Relaxed surfaces of Sr2Au3 (R-3m)

Miller indices refer to the conventional cell with roughly a = 4.7 Å, c = 43.8 Å. A slab's termination, or an adsorbate's site, needn't be the most stable one. Unless it was free, the lattice is the bulk crystal's, which may come from another functional.

A (0001) slab (6 Au and 4 Sr atoms), relaxed in r2SCAN+rVV10:
10
Lattice="4.7238 0 0 -2.3619 4.091 0 0 0 26.8071" pbc="T T F"
Sr 0 0 7.748
Au 2.362 1.364 9.481
Au 0 2.727 9.474
Sr 0 0 11.478
Au 2.362 1.364 13.406
Au 0 2.727 13.402
Sr 0 0 15.329
Au 2.362 1.364 17.333
Au 0 2.727 17.326
Sr 0 0 19.059

A (1 0 -1 10) slab (24 Au and 16 Sr atoms), relaxed in r2SCAN+rVV10:
40
Lattice="4.7238 0 0 0 20.2862 0 0 0 26.3564" pbc="T T F"
Au 0 19.156 7.95
Sr 2.362 17.221 8.25
Sr 0 2.361 8.271
Au 2.362 4.379 8.555
Au 2.362 0.065 8.681
Sr 2.362 7.803 8.727
Au 0 9.875 8.999
Au 0 5.552 9.204
Sr 0 13.253 9.214
Au 2.362 11.068 9.661
Au 2.362 2.101 10.522
Au 0 7.637 10.961
Sr 0 20.018 10.961
Au 2.362 13.219 11.362
Sr 2.362 5.263 11.611
Au 0 2.851 11.717
Au 2.362 8.495 12.065
Sr 0 10.819 12.067
Au 0 14.051 12.468
Sr 2.362 16.3 12.517
Sr 2.362 2.272 13.84
Au 0 4.521 13.888
Sr 0 7.754 14.29
Au 2.362 10.077 14.291
Au 0 15.721 14.64
Sr 2.362 13.31 14.746
Au 2.362 5.353 14.995
Au 0 10.935 15.395
Sr 0 18.84 15.395
Au 2.362 16.471 15.834
Au 2.362 7.504 16.695
Sr 0 5.32 17.142
Au 0 13.02 17.152
Au 0 8.698 17.358
Sr 2.362 10.77 17.63
Au 2.362 18.508 17.675
Au 2.362 14.193 17.801
Sr 2.362 1.352 18.107
Sr 0 16.212 18.085
Au 0 19.703 18.407

A (0 1 -1 11) slab (24 Au and 16 Sr atoms), relaxed in r2SCAN+rVV10:
40
Lattice="4.7238 0 0 2.3619 21.2268 0 0 0 25.282" pbc="T T F"
Au 2.362 2.996 7.985
Sr 4.724 20.7 8.082
Au 2.362 18.668 8.245
Sr 4.724 4.904 8.331
Sr 2.362 15.212 8.268
Au 4.724 13.126 8.442
Au 4.724 1.739 8.577
Sr 4.724 9.704 8.556
Au 4.724 17.454 8.834
Au 2.362 11.859 8.924
Au 2.362 20.874 10.35
Au 4.724 15.283 10.491
Au 2.362 9.791 10.722
Sr 2.362 1.964 10.921
Sr 2.362 17.637 11.238
Sr 4.724 12.082 11.446
Au 4.724 20.019 11.462
Sr 2.362 6.6 11.642
Au 2.362 14.404 11.581
Au 4.724 8.8 11.696
Au 4.724 18.288 13.586
Sr 2.362 20.488 13.64
Au 2.362 12.685 13.701
Au 4.724 7.07 13.82
Sr 4.724 15.007 13.836
Sr 2.362 9.451 14.044
Sr 4.724 3.898 14.361
Au 2.362 17.298 14.56
Au 4.724 11.806 14.791
Au 2.362 6.215 14.932
Au 4.724 9.635 16.448
Au 2.362 15.23 16.358
Au 2.362 4.123 16.705
Sr 4.724 17.385 16.726
Au 4.724 13.963 16.84
Sr 2.362 0.958 16.951
Au 2.362 8.421 17.037
Sr 2.362 11.876 17.014
Sr 4.724 6.389 17.2
Au 4.724 2.866 17.297

A (2 1 -3 10) slab (48 Au and 32 Sr atoms), relaxed in r2SCAN+rVV10:
80
Lattice="12.4981 0 0 1.7854 15.8789 0 0 0 26.5406" pbc="T T F"
Au 10.872 8.706 8.088
Sr 8.038 7.408 8.166
Au 1.094 8.963 8.282
Au 6.36 12.414 8.335
Au 0.154 0.577 8.44
Sr 3.42 11.255 8.374
Au 9.083 12.789 8.519
Sr 11.459 15.164 8.489
Au 2.859 1.082 8.593
Sr 5.238 3.286 8.777
Au 6.145 9.627 9.093
Au 1.695 13.703 9.224
Au 7.94 1.704 9.404
Sr 3.708 7.526 9.467
Sr 11.804 11.467 9.528
Sr 7.294 15.408 9.471
Au 8.884 9.967 9.633
Sr 1.004 3.54 9.654
Au 4.424 13.97 9.675
Au 10.665 1.947 9.863
Au 1.805 9.704 10.835
Sr 11.509 8.033 10.991
Au 9.83 13.833 10.956
Au 3.546 1.961 11.115
Sr 8.769 4.246 11.345
Au 4.497 9.964 11.294
Sr 7.046 12.152 11.287
Sr 0.722 0.256 11.41
Au 12.532 13.943 11.436
Au 6.263 2.09 11.556
Sr 7.24 8.543 12.138
Au 11.566 3.013 12.238
Au 9.81 10.535 12.184
Au 5.321 14.796 12.171
Sr 2.865 12.548 12.293
Sr 9.129 0.701 12.501
Au 12.507 10.773 12.595
Au 8.029 15.069 12.608
Sr 4.516 4.718 12.702
Au 1.731 3.12 12.793
Au 5.411 10.751 13.748
Sr 2.626 9.153 13.838
Au 7.133 3.099 13.946
Au 13.397 14.681 13.932
Sr 10.511 13.17 14.039
Sr 4.277 1.323 14.247
Au 8.074 10.858 14.302
Au 9.83 3.337 14.357
Sr 12.4 5.329 14.402
Au 3.606 14.954 14.37
Au 13.376 11.781 14.984
Sr 6.42 13.615 15.13
Au 8.893 15.807 15.105
Au 2.644 3.907 15.247
Sr 10.87 9.625 15.196
Sr 12.594 1.719 15.254
Au 3.596 11.91 15.426
Sr 8.131 5.838 15.55
Au 9.81 0.038 15.585
Au 5.337 4.167 15.705
Au 8.975 11.924 16.678
Au 10.756 3.904 16.907
Sr 6.138 10.331 16.887
Au 4.503 15.78 16.866
Sr 7.836 2.404 17.012
Sr 3.434 6.345 17.074
Au 11.7 12.167 17.137
Sr 1.633 14.342 17.07
Au 5.447 0.168 17.316
Au 0.997 4.244 17.448
Sr 1.903 10.585 17.764
Au 4.283 12.789 17.948
Au 10.557 1.082 18.022
Au 6.988 13.294 18.1
Sr 9.966 14.586 18.052
Au 0.782 1.457 18.205
Sr 3.721 2.616 18.167
Au 6.048 4.909 18.259
Sr 11.601 6.463 18.375
Au 8.767 5.165 18.453

A (1 1 -2 12) slab (36 Au and 24 Sr atoms), relaxed in r2SCAN+rVV10:
60
Lattice="8.1819 0 0 2.7273 17.7435 0 0 0 31.4701" pbc="T T F"
Sr 5.536 15.371 7.981
Au 2.694 16.939 8.658
Au 8.117 17.316 8.902
Sr 9.475 14.31 9.773
Sr 2.49 0.774 9.934
Au 5.527 2.12 10.423
Au 4.057 15.599 10.687
Au 8.189 2.912 10.847
Au 6.804 15.724 10.76
Sr 3.022 4.054 11.78
Sr 5.417 12.963 11.845
Sr 9.646 17.395 11.789
Au 8.29 5.504 12.312
Au 5.546 5.929 12.553
Au 4.119 1.231 12.655
Au 2.69 14.4 12.734
Au 8.157 14.394 12.725
Au 1.371 1.444 12.78
Sr 6.748 2.972 13.646
Sr 2.731 7.359 13.711
Sr 5.414 16.19 13.731
Sr 9.529 11.702 13.964
Au 1.429 4.606 14.569
Au 5.472 0.097 14.729
Au 4.182 4.767 14.675
Au 8.19 0.169 14.758
Au 6.763 13.216 14.752
Au 4.045 13.258 14.815
Sr 6.975 6.271 15.385
Sr 2.796 1.795 15.695
Sr 9.477 14.964 15.775
Sr 5.297 10.488 16.085
Au 5.51 3.543 16.718
Au 8.228 3.501 16.655
Au 4.082 16.59 16.712
Au 6.801 16.662 16.741
Au 8.091 11.993 16.795
Au 2.662 12.154 16.901
Sr 2.744 5.058 17.506
Sr 6.859 0.569 17.739
Sr 9.542 9.401 17.76
Sr 5.525 13.788 17.824
Au 1.401 2.36 18.736
Au 4.116 2.365 18.745
Au 2.719 15.316 18.69
Au 8.154 15.529 18.815
Au 6.727 10.83 18.917
Au 3.983 11.255 19.158
Sr 6.856 3.797 19.625
Sr 9.251 12.705 19.691
Sr 5.354 17.108 19.681
Au 4.084 13.848 20.623
Au 5.469 1.035 20.71
Au 8.215 1.16 20.783
Au 6.746 14.639 21.047
Sr 9.782 15.985 21.536
Sr 2.798 2.449 21.697
Au 6.883 17.187 22.568
Au 4.124 17.564 22.812
Sr 6.737 1.388 23.489

A (1 1 -2 12) slab (54 Au and 36 Sr atoms), relaxed in r2SCAN+rVV10:
90
Lattice="8.1819 0 0 2.7273 17.7435 0 0 0 37.4679" pbc="T T F"
Sr 5.585 15.751 7.973
Au 2.682 17.256 8.644
Au 8.118 17.658 8.924
Sr 9.394 14.652 9.747
Sr 2.422 1.124 9.95
Au 5.491 2.42 10.513
Au 4.04 15.861 10.631
Au 6.772 16.141 10.819
Au 8.164 3.169 10.97
Sr 5.55 13.284 11.74
Sr 9.736 17.694 11.776
Sr 3.008 4.25 11.97
Au 8.217 5.681 12.589
Au 2.688 14.54 12.605
Au 4.089 1.306 12.655
Au 8.179 14.899 12.809
Au 1.353 1.671 12.893
Au 5.48 6.161 12.88
Sr 6.609 3.102 13.722
Sr 9.405 11.939 13.784
Sr 5.213 16.387 13.753
Sr 2.576 7.451 13.995
Au 4.09 13.262 14.575
Au 8.192 17.694 14.607
Au 1.373 4.624 14.775
Au 6.802 13.586 14.789
Au 8.144 0.5 14.941
Au 4.108 4.867 14.924
Sr 2.961 1.814 15.734
Sr 6.952 6.232 15.702
Sr 9.785 15.082 15.748
Sr 5.604 10.631 15.759
Au 8.168 3.166 16.628
Au 2.734 11.972 16.587
Au 6.792 16.396 16.586
Au 8.199 12.368 16.821
Au 5.48 3.617 16.917
Au 4.108 16.935 16.908
Sr 9.393 9.378 17.741
Sr 5.21 13.796 17.725
Sr 6.555 0.472 17.759
Sr 2.579 4.923 17.79
Au 4.101 10.707 18.612
Au 8.198 15.098 18.57
Au 1.367 1.932 18.662
Au 6.815 11.054 18.805
Au 4.081 2.28 18.856
Au 2.711 15.632 18.898
Sr 6.971 3.609 19.727
Sr 5.603 8.063 19.678
Sr 9.809 12.515 19.709
Sr 5.699 16.934 19.743
Au 8.165 0.618 20.647
Au 2.702 9.37 20.551
Au 6.801 13.795 20.56
Au 8.196 9.821 20.84
Au 5.448 1.014 20.881
Au 4.118 14.334 20.882
Sr 2.578 2.356 21.709
Sr 5.221 11.173 21.734
Sr 9.306 15.648 21.72
Sr 1.23 6.755 21.766
Au 4.074 8.12 22.544
Au 8.219 12.487 22.527
Au 6.809 8.363 22.693
Au 4.107 17.144 22.679
Au 2.718 13.036 22.861
Au 6.819 17.468 22.893
Sr 5.606 5.536 23.473
Sr 6.959 1.048 23.684
Sr 1.573 9.885 23.746
Sr 5.696 14.343 23.715
Au 2.702 6.826 24.588
Au 6.829 11.315 24.574
Au 2.73 15.831 24.659
Au 4.093 11.681 24.813
Au 8.147 7.306 24.879
Au 8.221 16.191 24.863
Sr 5.174 8.736 25.498
Sr 9.355 13.036 25.692
Sr 5.359 17.446 25.727
Au 8.2 9.817 26.498
Au 4.138 14.589 26.649
Au 6.869 14.869 26.837
Au 2.691 10.566 26.955
Sr 5.76 11.862 27.518
Sr 9.697 16.078 27.721
Au 2.792 13.072 28.544
Au 8.227 13.474 28.824
Sr 5.325 14.979 29.495

A (12-38) slab (42 Au and 28 Sr atoms), relaxed in r2SCAN+rVV10:
70
Lattice="12.4981 0 0 3.5709 15.5748 0 0 0 25.7997" pbc="T T F"
Sr 12.585 5.018 8.027
Au 2.895 3.685 8.06
Au 5.601 3.47 8.34
Au 10.834 0.04 8.504
Sr 7.903 1.242 8.545
Sr 6.959 12.886 8.768
Au 4.638 15.342 8.775
Au 9.915 11.558 8.878
Au 10.631 2.932 9.142
Au 12.62 11.079 9.095
Sr 2.487 8.834 9.203
Sr 8.208 5.009 9.439
Au 9.758 14.381 9.492
Au 0.893 2.594 9.679
Sr 3.801 1.065 9.873
Au 5.214 10.552 9.902
Sr 15.244 12.637 10.11
Au 12.488 14.28 10.059
Sr 10.738 8.685 10.379
Au 7.934 10.372 10.445
Sr 3.519 4.682 10.873
Au 6.258 3.016 10.959
Au 5.342 14.232 11.171
Au 8.952 2.618 11.332
Sr 11.552 0.583 11.389
Au 13.344 10.115 11.565
Au 8.054 14.03 11.638
Sr 10.696 12.122 11.758
Sr 6.213 8.059 11.936
Au 3.555 9.841 11.96
Sr 11.659 4.191 12.125
Au 1.84 2.395 12.259
Au 13.387 13.803 12.618
Sr 7.157 0.207 12.717
Au 4.476 2.25 12.9
Au 8.915 9.641 12.9
Sr 6.234 11.684 13.083
Au 3.575 13.662 13.182
Au 11.551 9.496 13.541
Sr 14.23 7.7 13.674
Au 9.835 2.049 13.84
Sr 7.178 3.832 13.864
Sr 6.266 15.343 14.041
Au 12.545 1.776 14.234
Au 8.907 13.436 14.162
Sr 14.337 11.307 14.411
Au 4.439 9.273 14.468
Au 11.62 13.234 14.629
Au 7.132 8.875 14.841
Sr 9.872 7.209 14.927
Au 5.456 1.518 15.354
Sr 2.653 3.205 15.421
Au 4.473 13.186 15.74
Sr 14.216 14.828 15.69
Au 8.177 1.339 15.898
Sr 9.59 10.825 15.927
Au 12.497 9.296 16.121
Au 7.204 13.084 16.308
Sr 5.183 6.882 16.361
Sr 10.904 3.056 16.597
Au 0.771 0.811 16.705
Au 2.76 8.959 16.658
Au 3.476 0.332 16.922
Au 12.323 12.123 17.024
Sr 10.003 14.58 17.031
Sr 5.487 10.649 17.254
Au 15.055 11.851 17.295
Au 7.79 8.421 17.46
Au 10.496 8.205 17.739
Sr 13.304 6.873 17.772

A (1 2 -3 11) slab (48 Au and 32 Sr atoms), relaxed in r2SCAN+rVV10:
80
Lattice="12.4981 0 0 -4.4636 16.0536 0 0 0 26.1251" pbc="T T F"
Au 4.659 15.917 8.093
Sr 6.302 1.121 8.238
Au 8.201 8.043 8.196
Au 0.136 12.137 8.211
Au 7.37 15.548 8.241
Au -1.606 7.473 8.319
Sr 5.227 9.341 8.28
Sr -2.804 13.269 8.267
Au 2.85 11.726 8.372
Sr 0.81 5.341 8.482
Au 3.48 6.922 9.139
Au 7.964 10.782 9.051
Au -0.072 14.907 9.068
Sr 1.032 9.077 9.246
Sr 8.998 5.016 9.347
Sr 5.56 13.031 9.39
Sr 1.924 0.9 9.537
Au 6.203 6.616 9.549
Au -1.804 10.534 9.501
Au 2.67 14.532 9.558
Au -0.91 6.573 10.827
Au 3.587 10.59 10.767
Au 8.063 14.73 10.775
Sr 9.804 0.38 11.004
Sr 4.34 4.313 10.992
Sr 8.771 8.293 11.163
Sr 0.823 12.289 11.164
Au -1.739 14.421 11.217
Au 1.809 6.463 11.269
Au 6.289 10.506 11.251
Au 7.102 5.583 11.949
Au -0.924 9.615 11.967
Au 3.576 13.948 12.108
Sr 0.988 15.871 12.147
Sr 9.124 11.848 12.155
Sr 0.078 3.796 12.347
Sr 4.677 7.822 12.256
Au 9.77 5.338 12.445
Au 1.785 9.33 12.398
Au 6.258 13.566 12.473
Au 2.669 5.435 13.652
Au 7.142 9.671 13.727
Au -0.843 13.663 13.68
Sr -3.649 15.205 13.778
Sr 4.25 11.179 13.87
Sr 7.939 3.13 13.978
Au 5.351 5.053 14.018
Sr -0.197 7.154 13.97
Au 9.851 9.387 14.158
Au 1.825 13.418 14.176
Au 10.666 4.58 14.908
Au 2.638 8.495 14.874
Au 7.118 12.538 14.856
Sr 8.104 6.712 14.961
Sr 0.156 10.709 14.962
Sr 3.587 2.568 15.121
Sr 4.587 14.688 15.133
Au 0.865 4.272 15.35
Au -2.661 12.428 15.298
Au 5.34 8.412 15.358
Sr 11.467 2.047 16.588
Au 6.257 4.47 16.568
Au -1.766 8.468 16.624
Au 2.725 12.386 16.576
Sr 3.367 5.97 16.735
Sr -0.071 13.985 16.778
Sr 7.895 9.924 16.879
Au 5.447 12.079 16.986
Au 8.999 4.094 17.057
Au 0.963 8.22 17.075
Sr 8.118 13.66 17.643
Au 6.077 7.275 17.753
Sr 3.701 9.661 17.845
Au -1.965 11.528 17.806
Sr 7.089 1.827 17.887
Au 1.557 3.453 17.884
Sr -0.767 5.733 17.858
Au 8.792 6.864 17.914
Au 0.726 10.958 17.929
Au 4.268 3.085 18.032

A (2 1 -3 13) slab (48 Au and 32 Sr atoms), relaxed in r2SCAN+rVV10 with the first 32 atoms held:
80
Lattice="12.4981 0 0 -2.6782 16.4459 0 0 0 26.1342" pbc="T T F"
Au 2.678 7.456 10.877
Sr 8.034 9.648 11.027
Au 8.927 15.986 11.021
Sr 0 5.567 11.155
Au 0.893 11.834 11.181
Au 5.356 7.606 11.374
Au 4.464 0.02 11.936
Au 6.249 12.238 12.129
Sr 9.82 2.059 12.155
Au 10.713 8.086 12.289
Sr -0.893 14.424 12.283
Au 7.142 0.171 12.434
Sr 3.571 10.278 12.439
Sr 8.034 6.197 12.567
Au 8.927 12.464 12.593
Au 0.893 8.236 12.786
Au 0 0.65 13.348
Au 1.785 12.868 13.541
Sr 5.356 2.689 13.568
Au 6.249 8.716 13.701
Sr 7.142 15.054 13.695
Au 2.678 0.801 13.846
Sr -0.893 10.908 13.851
Sr 3.571 6.827 13.979
Au 4.464 13.094 14.005
Au 8.927 8.866 14.198
Au 8.034 1.28 14.76
Sr 0.893 3.319 14.98
Au 9.82 13.498 14.953
Au 1.785 9.346 15.113
Sr 2.678 15.684 15.107
Au 10.713 1.43 15.258
Au 2.791 13.97 8.115
Sr 10.557 0.278 8.16
Au 7.22 9.863 8.172
Sr -0.171 12.692 8.202
Au 5.48 14.569 8.212
Au -0.756 6.138 8.254
Sr 4.294 8.689 8.384
Au 9.909 10.447 8.368
Sr 8.926 4.67 8.472
Au 1.957 6.37 8.469
Au -1.898 15.15 9.032
Au 2.587 11.23 9.079
Au 7.039 7.054 9.22
Sr 6.28 0.594 9.264
Sr 8.074 13.062 9.442
Sr 0.075 9.038 9.648
Au 0.826 15.351 9.584
Au 5.326 11.355 9.666
Sr 4.566 5.041 9.808
Au 9.766 7.213 9.874
Au 6.242 15.707 10.598
Sr 1.793 1.401 10.74
Au -1.791 11.554 10.756
Sr 3.574 13.782 11.02
Sr 7.139 11.551 15.114
Sr -0.9 7.485 15.394
Au 0.005 13.778 15.378
Au 4.471 9.625 15.536
Au 3.625 1.673 16.26
Sr 8.825 3.845 16.326
Au 5.386 13.978 16.468
Sr -1.86 16.294 16.486
Au 9.886 9.981 16.55
Sr 2.639 12.27 16.692
Au 6.352 1.833 16.914
Sr 7.111 8.293 16.87
Au 0.113 10.183 17.102
Au 8.126 14.102 17.055
Au 11.434 2.516 17.665
Sr 4.465 4.216 17.663
Sr 9.096 0.197 17.75
Au 0.804 14.885 17.766
Au 1.649 2.749 17.88
Au 5.233 10.764 17.922
Sr -1.614 12.64 17.932
Sr 2.833 8.608 17.975
Au 7.922 11.362 18.019
Au 3.492 15.469 17.963

A (11-29) slab (48 Au and 32 Sr atoms), relaxed in r2SCAN+rVV10:
80
Lattice="8.1819 0 0 -1.3637 16.6067 0 0 0 35.2201" pbc="T T F"
Sr 2.711 2.129 7.955
Au -0.001 3.885 8.449
Au 5.411 3.897 8.453
Sr 2.702 5.576 9.487
Sr 6.778 1.333 9.895
Au 0.011 7.444 9.996
Au 5.422 7.417 9.98
Au 1.332 2.84 10.628
Au 4.074 2.859 10.637
Sr 2.73 9.13 11.039
Sr 6.812 4.762 11.379
Au 0.033 11.034 11.646
Au 5.447 11.073 11.669
Sr 2.716 0.314 12.1
Au 1.344 6.489 12.227
Au 4.097 6.483 12.224
Sr 2.736 12.61 12.696
Au -0.029 1.908 12.783
Au 5.447 1.947 12.796
Sr 6.813 8.262 12.889
Sr 2.709 3.766 13.576
Au 1.361 10.025 13.844
Au 4.104 9.997 13.828
Sr 5.419 15.939 14.253
Au -0.009 5.516 14.372
Au 5.452 5.491 14.359
Sr 6.832 11.655 14.542
Au 1.345 0.992 14.954
Au 4.081 0.996 14.96
Sr 2.733 7.231 15.135
Sr 6.816 2.775 15.755
Au -0.004 8.984 15.945
Au 5.466 9.036 15.967
Sr 1.36 14.968 16.35
Au 1.356 4.507 16.52
Au 4.096 4.511 16.524
Sr 2.732 10.639 16.743
Au 5.444 0.027 17.133
Au 6.815 16.593 17.114
Sr 6.822 6.231 17.308
Sr 2.724 1.788 17.912
Au 1.367 8.033 18.106
Au 4.102 7.992 18.087
Sr 5.45 13.987 18.477
Au 0.008 3.512 18.7
Au 5.45 3.507 18.696
Sr 6.822 9.657 18.871
Au 0.004 15.641 19.275
Au 2.716 15.589 19.253
Sr 2.729 5.243 19.465
Sr 6.812 0.787 20.085
Au 0.019 7.026 20.266
Au 5.465 7.023 20.26
Sr 1.35 12.97 20.678
Au 1.372 2.502 20.848
Au 4.094 2.528 20.861
Sr 2.763 8.686 20.967
Au 4.078 14.628 21.392
Au 6.821 14.601 21.376
Sr 6.837 4.253 21.644
Sr 1.369 16.363 22.331
Au 1.392 6.111 22.437
Au 4.098 6.072 22.424
Sr 5.446 12.015 22.524
Au 0.02 1.53 22.993
Au 5.449 1.535 22.996
Sr 6.829 7.705 23.12
Au -0.033 13.591 23.574
Au 2.735 13.553 23.551
Sr 2.734 3.257 23.841
Sr 5.452 15.496 24.181
Au 0.032 5.179 24.592
Au 5.471 5.16 24.583
Au 1.353 0.575 25.224
Au 4.124 0.602 25.24
Sr 2.768 6.686 25.326
Sr 6.844 2.442 25.733
Au 1.364 4.134 26.771
Au 4.135 4.122 26.767
Sr 6.835 5.89 27.265

A (11-20) slab (30 Au and 20 Sr atoms), relaxed in r2SCAN+rVV10:
50
Lattice="8.1819 0 0 2.7273 15.0191 0 0 0 24.8477" pbc="T T F"
Au 5.484 0.14 7.607
Au 5.425 14.879 7.607
Au 5.476 3.821 7.67
Au 2.703 4.109 7.665
Au 8.206 10.91 7.665
Au 5.433 11.198 7.67
Sr 8.284 1.937 7.901
Sr 2.625 13.082 7.901
Sr 8.07 5.78 8.029
Sr 2.839 9.239 8.029
Sr 3.972 1.884 9.867
Sr 6.938 13.135 9.867
Au 6.804 0.1 10.079
Au 6.813 3.781 10.107
Au 1.379 3.917 10.083
Sr 4.175 5.608 10.112
Sr 6.734 9.411 10.112
Au 9.53 11.102 10.083
Au 4.096 11.239 10.107
Au 4.105 14.919 10.079
Au 5.411 0.38 12.424
Sr 8.382 1.863 12.424
Au 5.424 3.384 12.424
Au 2.763 3.932 12.424
Sr 8.095 5.609 12.424
Sr 2.814 9.41 12.424
Au 8.147 11.087 12.424
Au 5.485 11.635 12.424
Sr 2.527 13.156 12.424
Au 5.498 14.639 12.424
Au 6.813 3.781 14.741
Sr 4.175 5.608 14.736
Sr 6.734 9.411 14.736
Au 4.096 11.239 14.741
Au 6.804 0.1 14.768
Au 1.379 3.917 14.765
Au 9.53 11.102 14.765
Au 4.105 14.919 14.768
Sr 3.972 1.884 14.981
Sr 6.938 13.135 14.981
Sr 8.07 5.78 16.819
Sr 2.839 9.239 16.819
Sr 8.284 1.937 16.947
Sr 2.625 13.082 16.947
Au 5.484 0.14 17.241
Au 5.476 3.821 17.178
Au 2.703 4.109 17.182
Au 8.206 10.91 17.182
Au 5.433 11.198 17.178
Au 5.425 14.879 17.241

A (11-20) slab (48 Au and 32 Sr atoms), relaxed in r2SCAN+rVV10:
80
Lattice="8.1819 0 0 2.7273 15.0191 0 0 0 31.9334" pbc="T T F"
Au 5.44 0.413 7.626
Au 2.748 3.982 7.645
Au 8.161 11.037 7.645
Au 5.469 14.607 7.626
Au 5.489 3.462 7.652
Au 5.421 11.557 7.652
Sr 8.426 1.885 7.873
Sr 8.079 5.69 7.933
Sr 2.83 9.329 7.933
Sr 2.484 13.134 7.873
Au 6.808 0.135 10.044
Sr 3.966 1.875 10.026
Au 6.826 3.768 10.049
Sr 4.175 5.608 9.999
Sr 6.734 9.411 9.999
Au 4.083 11.251 10.049
Sr 6.944 13.144 10.026
Au 4.101 14.884 10.044
Au 1.387 3.936 10.061
Au 9.522 11.083 10.061
Au 5.451 0.141 12.408
Sr 8.276 1.896 12.4
Au 5.454 3.733 12.401
Au 2.741 3.97 12.424
Sr 8.121 5.659 12.392
Sr 2.788 9.36 12.392
Au 8.168 11.05 12.424
Au 5.456 11.287 12.401
Sr 2.633 13.123 12.4
Au 5.458 14.878 12.408
Au 6.813 0.038 14.774
Sr 4.054 1.907 14.804
Au 1.356 3.887 14.772
Au 6.802 3.877 14.774
Sr 4.103 5.67 14.788
Sr 6.806 9.35 14.788
Au 4.107 11.142 14.774
Au 9.554 11.132 14.772
Sr 6.855 13.112 14.804
Au 4.096 14.981 14.774
Sr 8.145 1.907 17.13
Sr 8.194 5.67 17.146
Sr 2.716 9.35 17.146
Sr 2.765 13.112 17.13
Au 2.722 0.038 17.159
Au 2.711 3.877 17.159
Au 5.447 3.887 17.162
Au 5.463 11.132 17.162
Au 8.198 11.142 17.159
Au 8.187 14.981 17.159
Au 1.36 0.141 19.525
Sr 4.185 1.896 19.533
Au 1.363 3.733 19.533
Au 6.832 3.97 19.509
Sr 4.03 5.659 19.541
Sr 6.879 9.36 19.541
Au 4.077 11.05 19.509
Au 9.547 11.287 19.533
Sr 6.724 13.123 19.533
Au 9.549 14.878 19.525
Au 2.717 0.135 21.89
Sr 8.057 1.875 21.908
Au 2.736 3.768 21.884
Au 5.478 3.936 21.872
Sr 8.266 5.608 21.934
Sr 2.643 9.411 21.934
Au 5.431 11.083 21.872
Au 8.174 11.251 21.884
Sr 2.853 13.144 21.908
Au 8.192 14.884 21.89
Sr 3.988 5.69 24.001
Sr 6.921 9.329 24.001
Sr 4.335 1.885 24.061
Sr 6.575 13.134 24.061
Au 1.349 0.413 24.307
Au 1.398 3.462 24.282
Au 6.839 3.982 24.288
Au 4.071 11.037 24.288
Au 9.512 11.557 24.282
Au 9.56 14.607 24.307
